Relaxed structures from a DFT study of gaseous IrOCl3; name: trichlorooxoiridium

They can include metastable forms and fragments. An ion may have rearranged or come apart. Learned potentials proposed many of the starting structures.

The neutral form of IrOCl3 (3 Cl, 1 Ir and 1 O atoms, singlet), relaxed in ωB97X-D3(BJ):
5
pbc="F F F"
Ir 0.136 -0.254 -0.15
O 0.831 -1.55 -0.913
Cl 1.126 1.731 -0.244
Cl -0.191 -0.324 2.045
Cl -1.902 0.397 -0.739

The cation of IrOCl3 (3 Cl, 1 Ir and 1 O atoms, charge +1, doublet), relaxed in ωB97X-D3(BJ):
5
pbc="F F F"
Ir -0.083 -0.278 -0.021
O 0.412 -1.698 -0.715
Cl 1.365 1.269 -0.561
Cl 0.118 -0.03 2.112
Cl -1.811 0.738 -0.815

The anion of IrOCl3 (3 Cl, 1 Ir and 1 O atoms, charge -1, doublet), relaxed in ωB97X-D3(BJ):
5
pbc="F F F"
Ir -0.129 -0.141 0.046
O -0.045 -1.736 -0.519
Cl 0.84 1.91 0.011
Cl 0.968 -0.598 2.051
Cl -1.633 0.566 -1.589
